Relaxed crystal structures

Cs2SnI2Cl2 (I4/mmm), relaxed in r2SCAN+rVV10:
{"group": "I4/mmm", "cell": {"a": 5.555, "c": 18.803}, "sites": [["Sn", "2a", 0, 0, 0], ["Cl", "4c", 0, 0.5, 0], ["I", "4e", 0, 0, 0.1681], ["Cs", "4e", 0, 0, 0.3711]]}

CsSn2Br5 (I4/mcm), relaxed in r2SCAN+rVV10:
{"group": "I4/mcm", "cell": {"a": 8.443, "c": 15.162}, "sites": [["Cs", "4a", 0, 0, 0.25], ["Sn", "8h", 0.1818, 0.6818, 0], ["Br", "4c", 0, 0, 0], ["Br", "16l", 0.1581, 0.6581, 0.3698]]}

Ca2SnI6 (P-3m1), relaxed in r2SCAN+rVV10:
{"group": "P-3m1", "cell": {"a": 4.47, "c": 21}, "sites": [["Sn", "1a", 0, 0, 0], ["Ca", "2c", 0, 0, 0.334], ["I", "2d", "1/3", "2/3", 0.0888], ["I", "2d", "1/3", "2/3", 0.4184], ["I", "2d", "1/3", "2/3", 0.7503]]}

CsSn2I5 (P4/mmm), relaxed in r2SCAN+rVV10:
{"group": "P4/mmm", "cell": {"a": 4.574, "c": 16.336}, "sites": [["I", "1a", 0, 0, 0], ["Sn", "2g", 0, 0, 0.186], ["I", "2h", 0.5, 0.5, 0.1889], ["I", "2g", 0, 0, 0.3726], ["Cs", "1d", 0.5, 0.5, 0.5]]}

Cs7Sn2I8Br3 (P4/mmm), relaxed in r2SCAN+rVV10:
{"group": "P4/mmm", "cell": {"a": 4.454, "c": 43.573}, "sites": [["Br", "1a", 0, 0, 0], ["Sn", "2g", 0, 0, 0.0647], ["Br", "2h", 0.5, 0.5, 0.0652], ["I", "2g", 0, 0, 0.1345], ["Cs", "2h", 0.5, 0.5, 0.184], ["I", "2g", 0, 0, 0.2366], ["Cs", "2h", 0.5, 0.5, 0.2893], ["I", "2g", 0, 0, 0.3419], ["Cs", "2h", 0.5, 0.5, 0.3946], ["I", "2g", 0, 0, 0.4473], ["Cs", "1d", 0.5, 0.5, 0.5]]}

Sr2SnI6 (P-3m1), relaxed in r2SCAN+rVV10:
{"group": "P-3m1", "cell": {"a": 4.654, "c": 41.887}, "sites": [["Sn", "2c", 0, 0, 0.0807], ["Sr", "2c", 0, 0, 0.2463], ["Sr", "2c", 0, 0, 0.4154], ["I", "2d", "1/3", "2/3", 0.1228], ["I", "2d", "1/3", "2/3", 0.2906], ["I", "2d", "1/3", "2/3", 0.4597], ["I", "2d", "1/3", "2/3", 0.6289], ["I", "2d", "1/3", "2/3", 0.798], ["I", "2d", "1/3", "2/3", 0.9614]]}

Ba2SnI6 (P-3m1), relaxed in r2SCAN+rVV10:
{"group": "P-3m1", "cell": {"a": 4.879, "c": 41.466}, "sites": [["Sn", "2c", 0, 0, 0.0771], ["Ba", "2c", 0, 0, 0.2409], ["Ba", "2c", 0, 0, 0.4136], ["I", "2d", "1/3", "2/3", 0.1165], ["I", "2d", "1/3", "2/3", 0.2875], ["I", "2d", "1/3", "2/3", 0.4602], ["I", "2d", "1/3", "2/3", 0.633], ["I", "2d", "1/3", "2/3", 0.8057], ["I", "2d", "1/3", "2/3", 0.9623]]}

KSn2I5 (I4/mcm), relaxed in r2SCAN+rVV10:
{"group": "I4/mcm", "cell": {"a": 8.832, "c": 15.467}, "sites": [["K", "4a", 0, 0, 0.25], ["Sn", "8h", 0.1759, 0.6759, 0], ["I", "4c", 0, 0, 0], ["I", "16l", 0.1588, 0.6588, 0.3602]]}
